Relaxed surfaces of NbRhGe (P-62m)

Miller indices refer to the conventional cell with roughly a = 6.6 Å, c = 3.6 Å. A slab's termination, or an adsorbate's site, needn't be the most stable one. Unless it was free, the lattice is the bulk crystal's, which may come from another functional.

A (11-21) slab (15 Ge, 15 Nb and 15 Rh atoms), relaxed in r2SCAN+rVV10 with the first 15 atoms held:
45
Lattice="7.5189 0 0 -0.9648 7.4567 0 0 0 25.8432" pbc="T T F"
Rh 2.587 2.943 11.049
Ge 0.932 1.06 11.078
Ge 6.554 4.605 12.307
Ge 3.726 7.091 12.307
Nb 5.138 2.301 12.518
Nb 1.623 5.391 12.518
Rh 2.587 0.754 12.936
Rh 0.416 2.662 12.936
Nb 6.314 7.183 13.115
Ge 2.795 3.18 13.536
Rh 4.45 5.062 13.508
Ge 6.554 1.754 14.765
Ge 0.898 6.725 14.765
Nb 4.451 0.054 14.976
Nb -0.518 4.421 14.976
Ge 2.828 0.31 7.303
Ge -0.055 2.844 7.303
Nb 5.242 1.234 7.806
Nb 0.551 5.357 7.806
Rh 5.33 3.963 8.115
Rh 3.246 5.794 8.115
Ge 5.653 6.431 8.242
Nb 2.554 2.905 8.317
Rh 0.728 0.829 8.532
Nb 3.277 0.193 10.041
Ge 4.709 2.479 9.977
Nb -0.229 3.275 10.041
Ge 1.854 4.989 9.977
Rh 6.094 0.453 10.43
Rh -0.332 6.102 10.43
Nb 4.523 5.145 10.512
Rh 4.327 2.743 15.462
Rh 2.166 4.643 15.462
Nb 1.658 1.886 15.607
Ge 4.65 5.29 15.836
Rh 6.366 7.242 16.088
Nb 6.23 2.161 17.367
Nb 1.343 6.456 17.367
Ge 3.732 1.314 17.653
Ge 0.825 3.87 17.653
Rh 6.12 4.86 17.657
Rh 4.034 6.693 17.657
Nb 3.443 3.917 17.789
Rh 1.268 1.443 18.008
Ge 6.255 7.117 18.661

A (20-21) slab (15 Ge, 15 Nb and 15 Rh atoms), relaxed in r2SCAN+rVV10 with the first 16 atoms held:
45
Lattice="6.5211 0 0 3.2606 9.377 0 0 0 25.3098" pbc="T T F"
Rh 4.853 0 11.157
Ge 3.261 4.122 11.909
Nb 8.431 6.474 11.898
Nb 2.702 1.494 12.284
Ge 6.521 1.494 12.284
Rh 7.355 3.858 12.258
Rh 4.095 8.507 12.311
Nb 5.17 5.891 12.67
Ge 6.521 8.243 12.66
Rh 4.853 2.988 13.411
Nb 5.17 0.085 14.152
Ge 3.261 7.109 14.163
Nb 2.702 4.482 14.539
Ge 6.521 4.482 14.539
Rh 7.355 6.846 14.512
Rh 0.834 2.118 14.565
Ge 6.674 7.429 7.248
Nb 1.852 0.215 7.736
Ge 3.307 4.893 7.653
Ge 6.591 2.221 7.781
Rh 4.244 7.269 7.905
Rh 4.133 2.608 7.98
Nb 5.946 4.822 7.967
Nb 8.266 9.345 8.228
Rh 8.179 6.301 8.846
Nb 1.842 3.516 9.484
Ge 3.218 1.181 9.754
Rh 0.764 0.983 9.987
Ge 3.218 7.919 10.006
Nb 5.998 7.868 9.99
Rh 4.072 5.536 10.086
Nb 5.237 2.875 10.337
Ge 6.515 5.265 10.458
Ge 3.266 1.833 14.804
Nb 5.131 8.899 14.997
Rh 4.915 6.063 15.78
Nb 5.009 3.172 16.29
Ge 6.319 0.931 16.642
Nb 2.763 7.568 16.649
Rh 3.941 0.421 16.668
Rh 7.441 4.994 16.686
Nb 1.965 2.523 16.943
Ge 6.689 7.359 17.07
Ge 3.287 4.88 17.292
Rh 4.792 8.826 17.486

A (10-11) slab (24 Ge, 24 Nb and 24 Rh atoms), relaxed in r2SCAN+rVV10:
72
Lattice="6.5211 0 0 0 13.5502 0 0 0 27.2593" pbc="T T F"
Ge 0.68 1.515 7.602
Nb 1.953 10.21 8.049
Ge 3.417 12.255 8.079
Rh 5.025 0.554 8.16
Nb 5.199 3.238 8.181
Ge 0.144 5.468 8.307
Ge 3.039 7.93 8.566
Rh 0.828 12.762 8.603
Rh 4.2 5.835 8.732
Nb 2.729 1.165 9.145
Nb 5.924 7.879 9.188
Ge 6.312 10.508 9.298
Ge 3.013 3.758 9.376
Rh 3.951 10.198 9.64
Rh 0.669 3.36 9.686
Nb 1.834 5.992 10.283
Nb 5.131 12.721 10.279
Rh 1.546 8.851 10.441
Rh 4.858 2.111 10.505
Nb 1.908 11.789 10.713
Nb 5.182 4.938 10.862
Rh 0.748 0.821 11.065
Rh 4.053 7.578 11.105
Ge 3.208 0.496 11.617
Ge 6.459 7.267 11.654
Nb 2.766 3.139 12.046
Nb 6.007 9.926 12.009
Ge 0.092 2.937 12.138
Ge 3.306 9.758 12.063
Ge 3.253 5.713 12.616
Ge 0.022 12.489 12.585
Rh 0.826 5.278 12.812
Rh 4.108 12.064 12.774
Nb 1.877 7.909 13.346
Nb 5.129 1.117 13.413
Rh 1.627 10.896 13.598
Rh 4.887 4.149 13.662
Nb 1.869 0.378 13.846
Nb 5.138 7.137 13.914
Rh 4.087 9.768 14.448
Rh 0.847 2.981 14.486
Ge 6.513 9.333 14.644
Ge 3.282 2.557 14.674
Ge 3.352 12.108 15.121
Ge 0.046 5.288 15.196
Nb 6.026 11.907 15.213
Nb 2.746 5.119 15.25
Ge 6.468 0.999 15.643
Ge 3.199 7.779 15.605
Rh 4.009 0.675 16.194
Rh 0.793 7.467 16.155
Nb 1.921 10.108 16.397
Nb 5.168 3.256 16.546
Rh 4.806 6.195 16.819
Rh 1.598 12.935 16.755
Nb 1.87 2.325 16.981
Nb 5.094 9.054 16.977
Rh 0.691 4.847 17.62
Rh 3.93 11.685 17.573
Ge 6.273 11.288 17.883
Ge 3.051 4.538 17.961
Nb 5.99 0.33 18.114
Nb 2.663 7.167 18.072
Rh 0.939 9.211 18.527
Rh 4.089 2.283 18.657
Ge 6.3 7.115 18.694
Ge 3.404 9.577 18.953
Rh 1.765 0.941 19.099
Nb 1.939 11.808 19.078
Ge 0.156 2.791 19.18
Nb 5.214 4.836 19.21
Ge 3.941 13.53 19.657
